Relaxed surfaces of MnCo2Pt3 (Cmmm)

Miller indices refer to the conventional cell with roughly a = 3.9 Å, b = 11.6 Å, c = 3.7 Å. A slab's termination, or an adsorbate's site, needn't be the most stable one. Unless it was free, the lattice is the bulk crystal's, which may come from another functional.

A (131) slab with O added as an adsorbate (16 Co, 8 Mn, 1 O and 24 Pt atoms, net moment 0.1 μB), relaxed in r2SCAN with the first 24 atoms held:
49
Lattice="8.242 0 0 -2.7049 9.1666 0 0 0 20.9201" pbc="T T F"
Mn -0.004 2.965 5.775
Mn 2.765 7.548 5.775
Pt 4.072 0.691 5.926
Pt 6.855 0.695 5.947
Co 5.381 2.953 5.929
Pt -1.401 5.274 5.926
Pt 1.381 5.278 5.947
Co -0.092 7.536 5.929
Pt 1.371 0.692 5.994
Co 2.833 2.962 5.974
Pt 4.14 5.275 5.994
Co 5.602 7.546 5.974
Co -0.02 1.226 8.116
Mn 5.449 1.219 8.101
Co 2.732 1.253 8.119
Pt 1.36 3.492 8.099
Pt 4.092 3.547 8.144
Pt 6.854 3.495 8.066
Mn -0.024 5.802 8.101
Co 2.749 5.81 8.116
Co 5.5 5.836 8.119
Pt -1.381 8.131 8.144
Pt 1.381 8.078 8.066
Pt 4.128 8.075 8.099
Pt 1.343 1.926 10.325
Pt 6.866 1.905 10.308
Co -0.022 4.181 10.293
Co 2.712 4.199 10.298
Mn 5.489 4.207 10.301
Pt -1.39 6.511 10.342
Pt 1.375 6.452 10.287
Pt 4.106 6.519 10.32
Mn 0.027 8.788 10.307
Co 2.738 8.764 10.288
Co 5.484 8.787 10.293
Pt 4.078 1.939 10.363
Pt 6.804 0.142 12.418
Pt 1.325 4.834 12.439
Co 2.658 7.047 12.446
Pt 1.322 0.083 12.453
Pt 4.105 0.143 12.487
Co -0.152 2.435 12.549
Co 5.534 2.453 12.495
Pt 4.091 4.701 12.455
Pt 6.835 4.744 12.469
Co 0.072 7.07 12.483
Mn 5.44 7.027 12.644
Mn 2.721 2.405 12.703
O 1.223 3.122 13.62

A (131) slab with O added as an adsorbate (16 Co, 8 Mn, 1 O and 24 Pt atoms, net moment 0.1 μB), relaxed in r2SCAN with the first 24 atoms held:
49
Lattice="8.242 0 0 -2.7049 9.1666 0 0 0 20.9201" pbc="T T F"
Mn -0.004 2.965 5.775
Mn 2.765 7.548 5.775
Pt 4.072 0.691 5.926
Pt 6.855 0.695 5.947
Co 5.381 2.953 5.929
Pt -1.401 5.274 5.926
Pt 1.381 5.278 5.947
Co -0.092 7.536 5.929
Pt 1.371 0.692 5.994
Co 2.833 2.962 5.974
Pt 4.14 5.275 5.994
Co 5.602 7.546 5.974
Co -0.02 1.226 8.116
Mn 5.449 1.219 8.101
Co 2.732 1.253 8.119
Pt 1.36 3.492 8.099
Pt 4.092 3.547 8.144
Pt 6.854 3.495 8.066
Mn -0.024 5.802 8.101
Co 2.749 5.81 8.116
Co 5.5 5.836 8.119
Pt -1.381 8.131 8.144
Pt 1.381 8.078 8.066
Pt 4.128 8.075 8.099
Pt 1.339 1.935 10.308
Pt 6.853 1.89 10.274
Co -0.026 4.183 10.293
Co 2.718 4.205 10.298
Mn 5.49 4.21 10.304
Pt 1.373 6.474 10.307
Pt 4.099 6.527 10.334
Mn 0.017 8.794 10.314
Co 2.74 8.767 10.292
Co 5.489 8.779 10.292
Pt 4.09 1.923 10.362
Pt -1.381 6.518 10.363
Pt 6.831 0.16 12.41
Co -0.126 2.465 12.445
Pt 1.331 4.687 12.421
Pt 1.294 0.161 12.457
Pt 4.102 0.237 12.503
Co 5.567 2.466 12.485
Pt -1.376 4.711 12.479
Pt 4.095 4.697 12.464
Co 2.759 7.018 12.531
Mn 2.695 2.462 12.631
Co -0.027 7.043 12.566
Mn 5.472 7.025 12.647
O 1.386 7.645 13.612

A (131) slab (16 Co, 8 Mn and 24 Pt atoms), relaxed in r2SCAN with the first 24 atoms held:
48
Lattice="8.242 0 0 -2.7049 9.1666 0 0 0 20.9201" pbc="T T F"
Mn -0.004 2.965 5.775
Mn 2.765 7.548 5.775
Pt 4.072 0.691 5.926
Pt 6.855 0.695 5.947
Co 5.381 2.953 5.929
Pt -1.401 5.274 5.926
Pt 1.381 5.278 5.947
Co -0.092 7.536 5.929
Pt 1.371 0.692 5.994
Co 2.833 2.962 5.974
Pt 4.14 5.275 5.994
Co 5.602 7.546 5.974
Co -0.02 1.226 8.116
Mn 5.449 1.219 8.101
Co 2.732 1.253 8.119
Pt 1.36 3.492 8.099
Pt 4.092 3.547 8.144
Pt 6.854 3.495 8.066
Mn -0.024 5.802 8.101
Co 2.749 5.81 8.116
Co 5.5 5.836 8.119
Pt -1.381 8.131 8.144
Pt 1.381 8.078 8.066
Pt 4.128 8.075 8.099
Pt 1.345 1.947 10.322
Pt 6.854 1.891 10.277
Co -0.028 4.186 10.303
Co 2.725 4.211 10.305
Mn 5.497 4.218 10.319
Pt 1.38 6.473 10.277
Pt 4.112 6.531 10.323
Mn 0.024 8.801 10.32
Co 2.74 8.768 10.302
Co 5.493 8.794 10.305
Pt 4.091 1.943 10.354
Pt -1.383 6.526 10.353
Pt 6.806 0.166 12.427
Co -0.127 2.477 12.445
Pt 1.333 4.752 12.429
Co 2.643 7.058 12.448
Pt 1.323 0.159 12.473
Pt 4.105 0.164 12.495
Co 5.564 2.483 12.489
Pt 4.093 4.741 12.473
Pt -1.368 4.75 12.494
Co 0.088 7.066 12.492
Mn 2.707 2.472 12.648
Mn 5.474 7.056 12.649
